Relaxed point defects in BaSiO3 (P212121)

Each is one defect in a periodic cell, named by the atoms that it adds and removes. Nearby atoms may have rearranged, and its site needn't be the most stable one. Unless it was free, the lattice is the bulk crystal's, which may come from another functional.

N in place of one O atom (Ba16NO47Si16, charge -1), loosely relaxed in r2SCAN:
80
Lattice="9.1783 -5.6176 0 -9.1783 -5.6176 0 0 0 -12.4759" pbc="T T T"
O -0.848 -9.983 -11.953
N -5.467 -4.48 -11.854
O -0.776 -4.39 -11.937
O 3.772 -4.335 -11.939
Si 0.787 -10.106 -11.594
Si 0.84 -4.488 -11.561
Si 5.383 -4.481 -11.56
Si -3.82 -4.499 -11.541
O -8.138 -6.048 -11.313
O 1.147 -6.033 -11.258
O 5.671 -6.034 -11.28
O -3.362 -6.021 -11.206
Ba -5.8 -7.227 -10.787
Ba 3.361 -7.478 -10.696
Ba -1.223 -7.378 -10.703
Ba -1.252 -1.776 -10.71
O -3.465 -9.054 -10.394
O 1.052 -9.068 -10.398
O -3.407 -3.425 -10.392
O 1.135 -3.42 -10.406
O -5.718 -6.287 -8.316
O -1.107 -6.255 -8.311
O 3.489 -6.254 -8.315
O 8.059 -6.258 -8.313
Ba -3.333 -4.587 -8.075
Ba 1.278 -4.573 -8.06
Ba 1.243 -10.196 -8.049
Ba 5.826 -4.577 -8.044
O 3.483 -8.859 -7.46
O -1.108 -8.854 -7.409
O 3.497 -3.256 -7.355
O -1.09 -3.245 -7.428
Si 3.789 -7.316 -7.159
Si -0.804 -1.694 -7.151
Si -5.395 -7.312 -7.134
Si -0.804 -7.303 -7.143
O -3.775 -7.168 -6.768
O 0.817 -7.186 -6.781
O 5.407 -7.206 -6.776
O 0.816 -1.561 -6.782
O 3.111 -6.87 -5.702
O -6.072 -6.832 -5.688
O -1.48 -6.839 -5.691
O -1.479 -1.247 -5.695
Si -3.1 -6.722 -5.311
Si 1.494 -6.727 -5.33
Si 6.079 -6.735 -5.325
Si 1.485 -1.107 -5.324
O 1.205 -5.174 -5.065
O 5.778 -5.181 -5.076
O -8.007 -5.179 -5.048
O -3.397 -5.176 -5.02
Ba -1.066 -9.452 -4.427
Ba -1.04 -3.854 -4.429
Ba -5.65 -3.833 -4.396
Ba 3.547 -3.834 -4.418
O -3.409 -7.779 -4.151
O 1.17 -7.772 -4.164
O -3.407 -2.158 -4.151
O 1.175 -2.167 -4.168
O -5.847 -5.01 -2.114
O -1.168 -4.999 -2.079
O 3.416 -5.028 -2.071
O 7.959 -5.003 -2.093
Ba -3.563 -6.611 -1.764
Ba 1.046 -1.03 -1.784
Ba 1.072 -6.729 -1.736
Ba 5.63 -6.728 -1.734
O 3.391 -8.058 -1.263
O -1.221 -8.011 -1.255
O 3.402 -2.408 -1.29
O -1.167 -2.401 -1.211
Si -1.517 -9.554 -0.935
Si -6.08 -3.993 -0.863
Si -1.471 -3.947 -0.906
Si 3.108 -3.942 -0.934
O 1.415 -9.637 -0.585
O 1.494 -4.056 -0.555
O 6.044 -4.048 -0.552
O -3.079 -4.052 -0.529

N in place of one O atom (Ba16NO47Si16, charge +1, atomic moments summing to 1.4 μB), loosely relaxed in r2SCAN:
80
Lattice="9.1783 -5.6176 0 -9.1783 -5.6176 0 0 0 -12.4759" pbc="T T T"
O -0.843 -4.366 -11.965
O -0.81 -9.967 -11.919
O -5.417 -4.452 -11.911
O 3.773 -4.347 -11.939
Si 0.78 -4.489 -11.587
Si 5.398 -4.487 -11.586
Si 0.797 -10.118 -11.536
Si -3.777 -4.514 -11.53
O 5.686 -6.05 -11.381
O 1.103 -6.046 -11.37
O -8.078 -6.047 -11.272
O -3.47 -6.048 -11.212
Ba -1.226 -7.383 -10.665
Ba -1.273 -1.759 -10.687
Ba -5.842 -7.422 -10.648
Ba 3.341 -7.332 -10.635
O -3.464 -9.095 -10.386
O 1.147 -9.054 -10.399
O 1.082 -3.473 -10.39
O -3.517 -3.424 -10.395
O -5.684 -6.234 -8.3
O -1.079 -6.235 -8.297
O 3.463 -6.224 -8.312
O 8.066 -6.226 -8.32
Ba 1.253 -10.194 -8.015
Ba -3.339 -4.594 -8.03
Ba 1.223 -4.537 -7.99
Ba 5.852 -4.525 -7.988
O -1.135 -3.212 -7.455
O 3.471 -3.229 -7.465
O -1.067 -8.84 -7.446
O 3.502 -8.817 -7.42
Si -5.388 -7.309 -7.152
Si -0.814 -1.669 -7.162
Si -0.774 -7.295 -7.138
Si 3.791 -7.265 -7.14
O -3.764 -7.238 -6.78
O 5.409 -7.116 -6.781
O 0.812 -1.591 -6.795
O 0.839 -7.173 -6.74
O -6.068 -6.872 -5.695
O -1.465 -6.874 -5.683
O 3.129 -6.817 -5.68
O -1.477 -1.222 -5.698
Si -3.09 -6.772 -5.329
Si 1.516 -6.762 -5.278
Si 6.084 -6.754 -5.306
Si 1.484 -1.148 -5.337
O -7.99 -5.216 -5.059
O -3.401 -5.221 -5.078
O 1.175 -5.245 -4.894
O 5.795 -5.234 -4.887
Ba -5.633 -3.92 -4.564
Ba -1.015 -9.483 -4.476
Ba -1.089 -3.868 -4.518
Ba 3.532 -3.862 -4.459
O -3.397 -7.812 -4.153
O -3.404 -2.238 -4.185
O 1.168 -2.202 -4.175
O 1.248 -7.852 -4.133
O -5.766 -5.05 -2.124
O -1.235 -4.952 -2.106
O 3.389 -4.982 -2.066
O 8.025 -4.954 -2.061
Ba 0.936 -6.495 -1.894
Ba 5.758 -6.476 -1.927
Ba -3.51 -6.723 -1.774
Ba 0.997 -1.143 -1.792
N 3.497 -8.088 -1.251
O -1.136 -7.971 -1.207
O -1.265 -2.365 -1.215
O 3.399 -2.367 -1.219
Si -1.459 -9.507 -0.903
Si -6.107 -4.15 -0.877
Si -1.551 -3.913 -0.928
Si 3.09 -3.91 -0.915
O 1.461 -3.983 -0.551
O 1.481 -9.689 -0.544
O -3.165 -4.069 -0.537
O 6.09 -3.971 -0.546

N in place of one O atom (Ba16NO47Si16, atomic moments summing to 0.7 μB), relaxed in r2SCAN:
80
Lattice="9.1783 -5.6176 0 -9.1783 -5.6176 0 0 0 -12.4759" pbc="T T T"
O -0.844 -9.996 -11.938
N -5.449 -4.5 -11.875
O -0.804 -4.378 -11.934
O 3.765 -4.354 -11.929
Si 0.785 -10.115 -11.593
Si -3.751 -4.514 -11.577
Si 0.814 -4.481 -11.551
Si 5.383 -4.483 -11.555
O -8.107 -6.052 -11.323
O -3.429 -6.072 -11.336
O 5.673 -6.033 -11.262
O 1.119 -6.025 -11.247
Ba -5.845 -7.351 -10.708
Ba -1.224 -7.397 -10.692
Ba 3.338 -7.373 -10.663
Ba -1.245 -1.75 -10.707
O -3.479 -9.052 -10.389
O 1.098 -9.065 -10.423
O -3.445 -3.457 -10.412
O 1.114 -3.423 -10.389
O -5.704 -6.257 -8.321
O -1.108 -6.243 -8.318
O 3.484 -6.223 -8.301
O 8.063 -6.246 -8.318
Ba 1.243 -10.188 -8.037
Ba -3.346 -4.561 -8.012
Ba 1.244 -4.556 -8.004
Ba 5.834 -4.563 -8.005
O 3.482 -8.835 -7.481
O -1.099 -8.842 -7.445
O -1.106 -3.228 -7.439
O 3.488 -3.231 -7.409
Si -0.796 -7.296 -7.154
Si 3.789 -7.296 -7.153
Si -0.805 -1.681 -7.153
Si -5.391 -7.297 -7.146
O -3.768 -7.173 -6.784
O 0.823 -7.187 -6.778
O 5.409 -7.2 -6.777
O 0.818 -1.564 -6.787
O 3.116 -6.877 -5.691
O -6.064 -6.833 -5.694
O -1.472 -6.847 -5.698
O -1.478 -1.239 -5.694
Si -3.092 -6.74 -5.325
Si 1.497 -6.745 -5.318
Si 6.08 -6.744 -5.319
Si 1.49 -1.121 -5.328
O -7.998 -5.194 -5.034
O -3.394 -5.195 -5.025
O 1.203 -5.196 -5.036
O 5.775 -5.196 -5.043
Ba -1.054 -9.472 -4.452
Ba -5.643 -3.872 -4.486
Ba -1.042 -3.857 -4.46
Ba 3.54 -3.85 -4.437
O -3.401 -7.799 -4.168
O 1.185 -7.795 -4.151
O -3.41 -2.178 -4.153
O 1.184 -2.183 -4.171
O -5.795 -4.976 -2.087
O -1.151 -4.996 -2.083
O 3.401 -5.022 -2.065
O 7.965 -5.006 -2.083
Ba -3.53 -6.66 -1.783
Ba 1.047 -6.677 -1.763
Ba 5.641 -6.691 -1.757
Ba 1.048 -1.054 -1.789
O 3.405 -2.405 -1.263
O -1.206 -8.018 -1.232
O -1.168 -2.392 -1.217
O 3.394 -8.011 -1.105
Si -1.512 -9.561 -0.925
Si -6.12 -3.949 -0.9
Si -1.465 -3.938 -0.923
Si 3.1 -3.941 -0.924
O 1.414 -9.65 -0.592
O -3.083 -4.044 -0.558
O 1.482 -4.04 -0.536
O 6.048 -4.048 -0.543
